Relaxed surfaces of Ni4GeSi3 (Pm)

Miller indices refer to the conventional cell with roughly a = 5.2 Å, b = 3.3 Å, c = 5.6 Å, beta = 90.2°. A slab's termination, or an adsorbate's site, needn't be the most stable one. Unless it was free, the lattice is the bulk crystal's, which may come from another functional.

A (011) slab (3 Ge, 12 Ni and 9 Si atoms), relaxed in RPBE with the first 12 atoms held:
24
Lattice="5.2823 0 0 -0.0069 6.6689 0 0 0 21.7926" pbc="T T F"
Ge 4.396 3.574 5.666
Si 3.583 0.211 5.993
Ni 0.047 1.546 6.631
Ni 2.639 4.891 6.697
Ni 2.68 2.199 6.853
Ni 5.226 5.551 6.962
Si 1.668 0.233 7.636
Si 0.971 3.563 7.606
Ge 4.315 2.049 8.664
Si 3.591 5.406 8.677
Ni 0.072 0.029 9.442
Ni 2.574 3.436 9.485
Ni 2.636 0.638 9.752
Ni 5.249 4.021 9.787
Si 1.001 2.031 10.541
Si 1.651 5.348 10.561
Ge 4.297 0.507 11.618
Si 3.618 3.872 11.623
Ni 2.543 1.902 12.334
Ni 0.078 5.178 12.372
Ni 0.014 2.548 12.544
Ni 2.591 5.838 12.589
Si 0.923 0.544 13.348
Si 1.727 3.848 13.31

A (011) slab with Cl added as an adsorbate (1 Cl, 6 Ge, 24 Ni and 18 Si atoms), relaxed in RPBE with the first 24 atoms held:
49
Lattice="5.2754 6.6689 0 -5.2892 6.6689 0 0 0 21.7926" pbc="T T F"
Ge -0.886 3.574 5.666
Ge -0.893 10.243 5.666
Si -1.706 6.88 5.993
Si 3.576 6.88 5.993
Ni 0.047 1.546 6.631
Ni 0.04 8.215 6.631
Ni -2.643 4.891 6.697
Ni 2.639 4.891 6.697
Ni -2.609 8.868 6.853
Ni 2.673 8.868 6.853
Ni -0.057 5.551 6.962
Ni -0.063 12.22 6.962
Si 0.971 3.563 7.606
Si -3.621 6.902 7.636
Si 1.661 6.902 7.636
Si 0.964 10.232 7.606
Ge -0.968 2.049 8.664
Si -1.691 5.406 8.677
Si 3.591 5.406 8.677
Ge -0.975 8.718 8.664
Ni -5.217 6.698 9.442
Ni 0.065 6.698 9.442
Ni -2.708 3.436 9.485
Ni 2.574 3.436 9.485
Ni -0.04 4.012 9.792
Ni -2.654 7.303 9.751
Ni 2.629 7.302 9.754
Ni -0.038 10.69 9.78
Si 1.003 2.024 10.546
Si 1.001 8.704 10.524
Si 1.65 5.337 10.553
Si -3.632 5.35 10.561
Si -1.673 3.86 11.638
Ge -0.977 7.171 11.647
Ge 4.276 7.177 11.627
Si -1.681 10.536 11.623
Ni -2.745 8.56 12.336
Ni 0.08 5.173 12.376
Ni 2.513 8.564 12.386
Ni 0.063 11.842 12.365
Ni 0.01 2.541 12.547
Ni 0.015 9.211 12.515
Ni -2.695 5.835 12.587
Ni 2.586 5.821 12.584
Si 1.724 3.841 13.305
Si -4.371 7.206 13.344
Si 1.71 10.519 13.304
Si 0.941 7.18 13.422
Cl 0.437 7.227 15.461

A (011) slab with Cl added as an adsorbate (1 Cl, 6 Ge, 24 Ni and 18 Si atoms), relaxed in RPBE with the first 24 atoms held:
49
Lattice="5.2754 6.6689 0 -5.2892 6.6689 0 0 0 21.7926" pbc="T T F"
Si 1.727 3.82 5.931
Si -4.375 7.173 5.9
Si 0.907 7.173 5.9
Si 1.721 10.489 5.931
Ni -0.001 2.517 6.667
Ni -2.687 5.807 6.652
Ni 2.595 5.807 6.652
Ni -0.008 9.186 6.667
Ni 0.078 5.147 6.883
Ni -2.75 8.54 6.9
Ni 2.532 8.54 6.9
Ni 0.071 11.815 6.883
Si -1.665 3.836 7.64
Si -1.672 10.505 7.64
Ge -0.995 7.143 7.65
Ge 4.287 7.143 7.65
Si 0.968 2.033 8.664
Si -3.603 5.334 8.683
Si 1.68 5.334 8.683
Si 0.961 8.702 8.664
Ni -0.034 4.02 9.462
Ni -2.669 7.318 9.483
Ni 2.614 7.318 9.483
Ni -0.041 10.688 9.462
Ni -2.729 3.445 9.763
Ni 2.56 3.437 9.756
Ni -5.21 6.711 9.791
Ni 0.073 6.713 9.801
Si -1.658 5.397 10.53
Si 3.627 5.388 10.511
Ge -1.013 2.059 10.573
Ge -1.014 8.723 10.575
Si -3.643 6.862 11.635
Si 0.952 3.53 11.663
Si 1.683 6.87 11.656
Si 0.948 10.212 11.67
Ni -0.054 5.53 12.274
Ni -0.102 12.197 12.313
Ni -2.627 8.836 12.381
Ni 2.667 8.842 12.399
Ni -2.637 4.868 12.515
Ni 2.655 4.869 12.483
Ni 0.018 1.52 12.596
Ni 0.028 8.185 12.593
Si -1.704 6.847 13.237
Si 3.587 6.869 13.382
Ge -0.902 3.542 13.569
Ge -0.91 10.207 13.564
Cl 3.112 6.777 15.434

A (011) slab with OH added as an adsorbate (6 Ge, 1 H, 24 Ni, 1 O and 18 Si atoms), relaxed in RPBE with the first 24 atoms held:
50
Lattice="5.2754 6.6689 0 -5.2892 6.6689 0 0 0 21.7926" pbc="T T F"
Ge -0.886 3.574 5.666
Ge -0.893 10.243 5.666
Si -1.706 6.88 5.993
Si 3.576 6.88 5.993
Ni 0.047 1.546 6.631
Ni 0.04 8.215 6.631
Ni -2.643 4.891 6.697
Ni 2.639 4.891 6.697
Ni -2.609 8.868 6.853
Ni 2.673 8.868 6.853
Ni -0.057 5.551 6.962
Ni -0.063 12.22 6.962
Si 0.971 3.563 7.606
Si -3.621 6.902 7.636
Si 1.661 6.902 7.636
Si 0.964 10.232 7.606
Ge -0.968 2.049 8.664
Si -1.691 5.406 8.677
Si 3.591 5.406 8.677
Ge -0.975 8.718 8.664
Ni -5.217 6.698 9.442
Ni 0.065 6.698 9.442
Ni -2.708 3.436 9.485
Ni 2.574 3.436 9.485
Ni -0.043 4.011 9.793
Ni -2.652 7.302 9.753
Ni 2.631 7.301 9.756
Ni -0.037 10.689 9.779
Si 1.004 2.024 10.546
Si 1.003 8.702 10.52
Si -3.632 5.35 10.564
Si 1.648 5.336 10.55
Si -1.676 3.858 11.638
Ge -0.976 7.173 11.644
Ge 4.277 7.179 11.63
Si -1.68 10.54 11.622
Ni -2.742 8.563 12.333
Ni 0.078 5.174 12.376
Ni 2.508 8.562 12.392
Ni 0.065 11.846 12.364
Ni 0.01 2.541 12.546
Ni 0.016 9.218 12.5
Ni -2.69 5.835 12.592
Ni 2.585 5.822 12.575
Si 1.726 3.842 13.3
Si -4.364 7.21 13.346
Si 1.709 10.52 13.302
Si 0.942 7.18 13.432
O 0.563 7.299 15.058
H 0.201 6.497 15.469

A (011) slab with OH added as an adsorbate (6 Ge, 1 H, 24 Ni, 1 O and 18 Si atoms), relaxed in RPBE with the first 24 atoms held:
50
Lattice="5.2754 6.6689 0 -5.2892 6.6689 0 0 0 21.7926" pbc="T T F"
Si 1.727 3.82 5.931
Si -4.375 7.173 5.9
Si 0.907 7.173 5.9
Si 1.721 10.489 5.931
Ni -0.001 2.517 6.667
Ni -2.687 5.807 6.652
Ni 2.595 5.807 6.652
Ni -0.008 9.186 6.667
Ni 0.078 5.147 6.883
Ni -2.75 8.54 6.9
Ni 2.532 8.54 6.9
Ni 0.071 11.815 6.883
Si -1.665 3.836 7.64
Si -1.672 10.505 7.64
Ge -0.995 7.143 7.65
Ge 4.287 7.143 7.65
Si 0.968 2.033 8.664
Si -3.603 5.334 8.683
Si 1.68 5.334 8.683
Si 0.961 8.702 8.664
Ni -0.034 4.02 9.462
Ni -2.669 7.318 9.483
Ni 2.614 7.318 9.483
Ni -0.041 10.688 9.462
Ni -2.731 3.446 9.765
Ni 2.563 3.436 9.753
Ni -5.209 6.712 9.794
Ni 0.073 6.714 9.801
Si -1.658 5.397 10.531
Si 3.63 5.388 10.508
Ge -1.015 2.06 10.571
Ge -1.014 8.722 10.58
Si -3.642 6.858 11.639
Si 0.954 3.525 11.661
Si 1.685 6.867 11.654
Si 0.946 10.213 11.67
Ni -0.053 5.526 12.273
Ni -0.106 12.199 12.323
Ni -2.626 8.829 12.386
Ni 2.664 8.839 12.395
Ni -2.638 4.866 12.515
Ni 2.658 4.859 12.466
Ni 0.019 1.517 12.588
Ni 0.031 8.182 12.6
Si -1.701 6.841 13.242
Si 3.589 6.871 13.393
Ge -0.9 3.54 13.562
Ge -0.912 10.208 13.56
O 3.239 6.717 15.026
H 2.608 7.356 15.393
